Relaxed surfaces of CsCPr3Te3 (P63/m)

Miller indices refer to the conventional cell with roughly a = 10.4 Å, c = 5.8 Å. A slab's termination, or an adsorbate's site, needn't be the most stable one. Unless it was free, the lattice is the bulk crystal's, which may come from another functional.

A (10-11) slab (6 C, 6 Cs, 18 Pr and 18 Te atoms), relaxed in r2SCAN+rVV10 with the first 21 atoms held:
48
Lattice="10.3109 0 0 5.1554 10.7724 0 0 0 32.1245" pbc="T T F"
Te 12.596 9.997 13.185
Pr 11.155 4.293 13.399
C 10.311 6.741 13.565
Pr 9.467 9.189 13.73
Te 8.026 3.485 13.945
Te 6.647 8.017 14.521
Pr 12.41 7.387 14.946
Te 3.776 1.344 15.39
Cs 10.311 0.964 15.646
Pr 9.056 6.175 15.764
C 10.311 8.426 16.062
Pr 11.566 10.678 16.36
Cs 5.155 5.117 16.479
Te 11.69 4.737 16.735
Pr 8.212 9.466 17.178
Te 13.975 8.835 17.604
Te 7.441 2.596 18.18
Pr 11.155 7.664 18.394
C 10.311 10.112 18.56
Pr 4.311 1.787 18.725
Te 8.026 6.855 18.94
Te 12.574 6.867 8.393
Pr 9.481 6.05 8.691
Te 6.688 4.646 9.61
C 10.386 4.155 9.655
Pr 2.367 4.14 9.996
Te 8.909 8.777 10.442
Cs 5.166 8.614 10.692
Pr 9.009 2.741 10.84
C 10.354 4.952 10.879
Pr 11.553 7.29 11.409
Te 1.437 1.473 11.787
Cs 5.15 2 11.934
Pr 8.249 6.096 12.158
Te 3.703 5.524 12.678
Te 1.505 0.524 19.573
Pr 12.505 10.68 19.861
Cs 10.373 4.117 20.224
Te 3.777 4.57 20.742
Pr 9.072 9.438 20.686
Pr 6.492 3.162 21.147
C 5.179 1.103 21.252
Cs 5.213 8.173 21.492
Te 11.771 8.097 21.667
Pr 2.945 1.81 22.061
Te 8.719 1.526 22.622
Pr 11.23 10.731 23.239
Te 8.255 10.128 23.9

A (11-22) slab (10 C, 10 Cs, 30 Pr and 30 Te atoms), relaxed in r2SCAN+rVV10 with the first 34 atoms held:
80
Lattice="11.9425 0 0 0 17.859 0 0 0 30.4826" pbc="T T F"
Cs 11.292 2.976 12.64
Cs 5.321 5.953 12.64
Pr 4.592 1.936 13.066
Te 10.101 12.364 13.336
Pr 4.237 16.16 13.273
Te 10.004 17.336 13.392
Pr 9.479 9.167 13.699
Te 9.319 6.018 13.793
C 6.081 0 13.941
C 0.109 8.929 13.941
Te 2.842 11.841 14.088
Pr 2.682 8.692 14.182
Te 2.157 0.523 14.489
Te 2.06 5.495 14.545
Pr 7.924 1.699 14.608
Pr 7.57 15.923 14.815
Cs 6.841 11.906 15.241
Cs 0.869 14.882 15.241
Pr 0.141 10.866 15.667
Te 5.65 3.435 15.937
Pr 11.729 7.23 15.874
Te 5.553 8.406 15.994
Pr 5.028 0.237 16.3
Te 4.868 14.947 16.394
C 7.601 0 16.542
C 1.63 8.929 16.542
Te 10.334 2.912 16.689
Pr 10.173 17.622 16.783
Te 9.648 9.453 17.09
Te 9.552 14.424 17.147
Pr 3.473 10.629 17.209
Pr 3.119 6.993 17.417
Cs 2.39 2.976 17.843
Cs 8.361 5.953 17.843
Te 6.958 17.435 8.263
Te 11.553 11.669 8.841
Pr 11.838 8.6 9.156
Te 10.992 5.632 9.32
Pr 5.163 1.779 9.535
Pr 4.78 15.875 9.754
Cs 10.225 15.033 10.156
Cs 4.117 11.76 10.432
Te 2.617 3.199 10.575
Pr 9.166 10.94 10.678
Te 2.516 8.427 10.835
Pr 8.805 7.063 10.889
Te 1.993 15.009 10.909
C 4.494 17.853 11.137
C 10.436 8.898 11.167
Pr 2.037 0.232 11.334
Te 7.282 2.964 11.5
Te 6.708 9.315 11.609
Pr 7.245 17.631 11.651
Te 6.619 14.443 11.851
Pr 0.517 10.658 12.056
Pr 0.156 6.907 12.293
Pr 7.631 1.949 18.261
Pr 7.293 16.198 18.492
Te 1.05 17.381 18.478
Te 1.106 12.405 18.594
Pr 0.59 9.161 18.865
Te 0.391 5.944 18.962
C 9.243 0.033 19.298
Pr 5.786 8.639 19.263
C 3.212 8.921 19.314
Te 5.738 11.84 19.255
Te 5.179 0.519 19.665
Pr 11.011 1.922 19.683
Te 4.975 5.537 19.672
Pr 10.632 15.779 19.916
Cs 3.607 15.055 20.011
Cs 9.414 11.751 20.268
C 9.988 0.043 20.547
C 3.927 8.914 20.588
Pr 3.036 10.994 20.868
Te 8.609 3.436 20.979
Pr 2.584 7.1 21.079
Pr 7.904 0.361 21.506
Te 7.926 15.027 21.505
Te 0.563 9.453 22.08

A (20-21) slab (6 C, 6 Cs, 18 Pr and 18 Te atoms), relaxed in r2SCAN+rVV10 with the first 25 atoms held:
48
Lattice="10.3109 0 0 5.1554 14.9991 0 0 0 30.0273" pbc="T T F"
Pr 4.311 1.889 12.561
Te 13.975 13.003 12.744
Cs 5.155 9.121 12.921
Te 3.776 5.202 13.151
C 10.311 14.525 13.22
Te 11.69 8.849 13.289
Cs 10.311 4.929 13.519
Te 1.491 1.047 13.696
Pr 11.155 12.161 13.879
Pr 7.255 0.595 14.307
Pr 6.41 4.168 14.545
Te 8.026 11.581 14.663
C 5.155 1.946 15.014
Te 7.441 7.311 15.365
Pr 9.056 14.723 15.482
Pr 3.056 3.298 15.72
Pr 4.311 6.73 16.148
Te 8.82 2.845 16.331
Cs 5.155 13.963 16.508
Te 3.776 10.043 16.738
C 5.155 4.367 16.807
Te 11.69 13.69 16.877
Cs 10.311 9.77 17.106
Te 11.802 5.889 17.284
Pr 6 2.004 17.466
Te 12.504 12.868 8.283
Pr 9.422 12.243 8.861
Te 3.652 0.373 9.622
Cs 10.205 0.097 9.761
Te 6.651 11.198 10.179
C 10.331 10.778 10.401
Pr 12.619 10.862 10.713
Pr 11.516 14.333 11.001
C 10.314 11.939 11.29
Te 7.425 2.495 11.77
Pr 8.986 9.838 11.997
Pr 8.225 13.446 12.117
Pr 7.343 5.37 17.835
Pr 6.453 8.933 17.858
Te 2.894 1.415 18.291
C 5.154 7.016 18.683
Pr 3.898 4.468 19.007
Pr 2.944 7.985 19.128
Te 8.642 7.881 19.887
Cs 10.428 3.877 20.317
Te 6.625 3.601 20.405
Pr 6.013 6.616 20.958
Te 3.017 6.328 21.721

A (0001) slab (8 C, 8 Cs, 24 Pr and 24 Te atoms), relaxed in r2SCAN+rVV10 with the first 30 atoms held:
64
Lattice="10.3109 0 0 0 17.859 0 0 0 28.4314" pbc="T T F"
Te 6.647 0.523 12.709
Pr 9.467 1.936 12.709
Te 2.285 2.912 12.709
Te 6.534 5.495 12.709
Cs 0 5.953 12.709
Pr 3.901 7.23 12.709
Pr 7.255 8.692 12.709
Te 1.491 9.453 12.709
Pr 4.311 10.866 12.709
Te 7.441 11.841 12.709
Te 1.379 14.424 12.709
Cs 5.155 14.882 12.709
Pr 9.056 16.16 12.709
Pr 2.099 17.622 12.709
C 0 0 14.216
C 5.155 8.929 14.216
Pr 8.212 0.237 15.722
Pr 1.255 1.699 15.722
Cs 5.155 2.976 15.722
Te 8.932 3.435 15.722
Te 2.87 6.018 15.722
Pr 6 6.993 15.722
Te 8.82 8.406 15.722
Pr 3.056 9.167 15.722
Pr 6.41 10.629 15.722
Cs 0 11.906 15.722
Te 3.776 12.364 15.722
Te 8.026 14.947 15.722
Pr 0.844 15.923 15.722
Te 3.664 17.336 15.722
Te 3.162 6.053 9.521
Te 8.685 8.64 9.548
Te 3.682 12.128 9.529
C 10.278 17.857 9.581
Te 8.776 3.378 9.743
Te 8.133 14.842 9.748
Te 3.649 17.478 9.728
Pr 7.98 0.178 9.793
Pr 1.285 1.878 9.774
Pr 0.959 15.786 9.775
Pr 6.175 6.878 9.895
Pr 2.936 9.103 9.89
Pr 6.451 10.83 9.896
Cs 5.128 2.961 10.339
Cs 0.032 11.921 10.314
C 10.289 -0.002 11.043
C 5.173 8.935 10.959
C 5.177 8.931 17.388
C 10.293 17.854 17.472
Cs 0.028 5.969 18.092
Cs 5.123 14.868 18.117
Pr 9.292 2.051 18.537
Pr 9.015 15.959 18.536
Pr 2.22 17.686 18.542
Pr 7.487 8.752 18.638
Te 6.69 5.552 18.688
Pr 3.871 7.051 18.658
Te 1.506 9.31 18.704
Pr 4.197 11.003 18.656
Te 7.334 11.946 18.683
Te 6.782 0.289 18.883
Te 1.993 2.876 18.91
C 5.189 8.932 18.85
Te 1.474 14.66 18.902

A (10-12) slab (8 C, 8 Cs, 24 Pr and 24 Te atoms), relaxed in r2SCAN+rVV10 with the first 24 atoms held:
64
Lattice="10.3109 0 0 0 18.8481 0 0 0 27.799" pbc="T T F"
Pr 1.255 3.055 11.929
Pr 4.311 12.704 11.853
Te 1.491 11.365 12.305
Pr 8.212 1.669 12.396
Pr 7.255 10.644 12.548
Te 3.664 0.949 12.639
Pr 3.901 9.259 13.015
Pr 0.844 18.458 13.091
Cs 0 8.049 13.424
Te 8.026 17.534 13.403
Te 6.534 7.614 13.57
C 0 1.926 13.899
C 5.155 11.35 13.899
Te 3.776 15.087 14.229
Te 2.285 5.167 14.396
Cs 0 14.652 14.375
Pr 9.467 4.243 14.708
Pr 6.41 13.442 14.784
Te 6.647 2.904 15.16
Pr 3.056 12.057 15.251
Pr 2.099 2.183 15.403
Te 8.82 11.336 15.494
Pr 9.056 0.798 15.87
Pr 6 9.997 15.946
Te 3.742 12.745 8.371
Te 2.186 3.346 8.817
Pr 9.421 2.568 9.056
Cs 0.121 13.18 9.139
Pr 6.435 11.598 9.232
C 0.013 0.487 9.52
Te 6.652 0.924 9.494
Te 8.757 9.552 9.61
Pr 2.318 0.375 9.761
Pr 2.896 10.09 9.764
Pr 8.955 17.657 10.294
Te 3.178 7.147 10.461
Pr 6.186 7.979 10.503
Te 1.437 16.172 10.73
C 5.19 10.276 10.844
C 0.009 0.941 10.9
Cs 5.117 16.675 11.097
Te 8.829 4.748 11.411
Te 7.376 13.665 11.442
Cs 5.105 4.128 11.521
Cs 5.208 18.416 15.956
Te 2.887 8.987 16.286
Te 1.462 18.034 16.441
Cs 5.222 6.133 16.857
C 5.154 12.388 16.881
C 0.017 2.966 16.966
Te 8.91 6.427 17.242
Te 7.296 15.587 17.15
Pr 1.334 5.027 17.379
Pr 4.169 14.766 17.404
Pr 8.062 3.474 17.922
Te 1.447 13.107 18.02
Pr 7.464 12.605 18.142
C 5.156 12.862 18.255
Te 3.52 3.079 18.467
Pr 0.916 1.355 18.643
Cs 10.23 9.562 18.591
Pr 3.833 11.056 18.691
Te 8.276 0.736 19.204
Te 6.578 9.615 19.187

A (10-12) slab (8 C, 8 Cs, 24 Pr and 24 Te atoms), relaxed in r2SCAN+rVV10 with the first 25 atoms held:
64
Lattice="10.3109 0 0 0 18.8481 0 0 0 27.4697" pbc="T T F"
Te 2.285 5.167 11.541
Cs 0 14.652 11.521
Pr 9.467 4.243 11.853
Pr 6.41 13.442 11.929
Te 6.647 2.904 12.305
Pr 3.056 12.057 12.396
Pr 2.099 2.183 12.548
Te 8.82 11.336 12.639
Pr 9.056 0.798 13.015
Pr 6 9.997 13.091
Te 2.87 9.073 13.403
Cs 5.155 18.436 13.424
Te 1.379 18.002 13.57
C 0 2.89 13.899
C 5.155 12.314 13.899
Te 8.932 6.626 14.229
Cs 5.155 6.192 14.375
Te 7.441 15.554 14.396
Pr 4.311 14.63 14.708
Pr 1.255 4.981 14.784
Te 1.491 13.291 15.16
Pr 8.212 3.596 15.251
Pr 7.255 12.571 15.403
Te 3.664 2.876 15.494
Pr 3.901 11.185 15.87
Te 8.911 4.615 8.608
Te 7.35 13.708 8.819
Pr 1.335 3.162 9.106
Pr 4.273 12.938 9.053
Cs 5.267 4.724 9.23
C 0.002 1.36 9.543
C 5.169 10.855 9.525
Te 1.498 11.303 9.51
Pr 8.004 1.634 9.655
Te 3.716 1.121 9.792
Pr 7.477 10.746 9.766
Pr 3.8 9.178 10.303
Pr 0.995 18.31 10.402
Te 8.149 17.53 10.707
Te 6.589 7.721 10.816
C 0.005 1.84 10.914
C 5.166 11.315 10.902
Cs 10.287 8.129 10.994
Te 3.698 15.119 11.418
Pr 0.896 1.442 15.899
Cs 0.059 9.978 15.978
Te 8.1 0.56 16.337
Te 6.619 9.559 16.443
Cs 0.051 16.435 16.744
C 10.297 3.953 16.961
C 5.162 13.345 16.979
Pr 9.313 6.221 17.316
Te 3.736 16.823 17.316
Te 1.995 7.098 17.398
Pr 6.469 15.385 17.397
Pr 2.894 13.841 17.931
Pr 2.255 4.122 18.028
Te 6.741 4.665 18.214
Pr 9.066 2.598 18.544
Te 8.668 13.451 18.476
Pr 6.063 11.722 18.647
Cs 5.088 1.107 18.673
Te 3.109 11.093 19.196
Te 1.448 1.417 19.367

A (30-31) slab (8 C, 8 Cs, 24 Pr and 24 Te atoms), relaxed in r2SCAN+rVV10 with the first 33 atoms held:
64
Lattice="10.3109 0 0 5.1554 20.1623 0 0 0 30.9415" pbc="T T F"
C 5.155 1.448 12.802
Te 1.491 3.03 13
Pr 6.41 6.252 13.28
Te 7.441 9.491 13.527
Cs 5.155 16.24 13.469
Pr 7.255 2.694 13.682
Te 11.69 16.037 13.88
Pr 11.155 19.402 13.871
C 5.155 4.149 14.136
Pr 4.311 9.059 14.402
Te 3.776 12.424 14.393
Pr 3.056 5.605 14.591
Te 8.026 18.97 14.746
Cs 10.311 12.221 14.804
Pr 3.901 2.046 14.993
Te 8.82 5.268 15.273
C 5.155 6.85 15.471
Te 11.802 8.433 15.669
Pr 6.41 11.655 15.949
Cs 10.311 1.48 16.138
Te 7.441 14.893 16.196
Pr 7.255 8.096 16.35
Te 6.534 1.277 16.549
Pr 6 4.642 16.54
C 5.155 9.552 16.805
Pr 4.311 14.461 17.07
Te 14.087 17.826 17.061
Pr 3.056 11.007 17.26
Te 2.87 4.21 17.414
Cs 10.311 17.623 17.472
Pr 3.901 7.448 17.662
Te 8.82 10.671 17.941
C 5.155 12.253 18.139
Te 12.531 19.112 8.251
Pr 9.444 18.585 8.917
Te 3.676 1.65 9.11
Cs 10.223 1.414 9.311
Te 6.666 17.804 10.399
Pr 6.364 0.859 10.667
C 10.354 17.411 10.688
Te 7.448 4.111 10.846
Pr 12.641 17.566 10.991
C 10.332 18.71 11.357
Pr 4.335 3.696 11.723
Te 3.718 7.003 11.764
Pr 3.091 0.2 11.909
Cs 10.261 6.818 11.998
Pr 8.997 16.775 12.419
Te 14.006 20.058 12.637
Te 11.8 13.828 18.413
Pr 6.452 16.931 18.378
Cs 10.362 6.785 18.868
Pr 7.329 13.392 18.968
Te 6.594 6.678 19.173
Pr 5.984 9.961 19.216
C 5.16 15.186 19.52
Pr 13.271 16.235 19.801
Te 2.889 9.605 20.124
Pr 3.917 12.73 20.285
Te 8.656 16.244 20.543
Cs 10.436 12.397 21.735
Te 6.636 12.125 21.821
Pr 6.024 15.203 21.826
Te 13.345 15.046 22.642

A (0001) slab (4 C, 4 Cs, 12 Pr and 12 Te atoms), relaxed in r2SCAN+rVV10 with the first 16 atoms held:
32
Lattice="10.3109 0 0 -5.1554 8.9295 0 0 0 26.925" pbc="T T F"
Pr 8.212 0.237 11.203
Pr 1.255 1.699 11.203
Cs 5.155 2.976 11.203
Te -1.379 3.435 11.203
Te 2.87 6.018 11.203
Pr 6 6.993 11.203
Te -1.491 8.406 11.203
C 0 0 12.709
Te 6.647 0.523 14.216
Pr -0.844 1.936 14.216
Te 2.285 2.912 14.216
Te 6.534 5.495 14.216
Cs 0 5.953 14.216
Pr 3.901 7.23 14.216
Pr -3.056 8.692 14.216
C 0 0 15.722
Te 6.792 0.314 8.027
Te 2.032 2.891 8.027
Te 6.643 5.725 8.027
Pr -0.978 2.032 8.387
Pr 3.885 7.066 8.387
Pr -2.907 8.761 8.387
Cs 0 5.953 8.778
C 0 0 9.433
Cs 5.155 2.976 16.57
Pr 8.011 0.185 17.103
Pr 1.31 1.899 17.103
Pr 6.145 6.846 17.103
C 0 0 17.188
Te -1.515 3.35 17.19
Te 3.011 5.943 17.19
Te -1.497 8.566 17.19
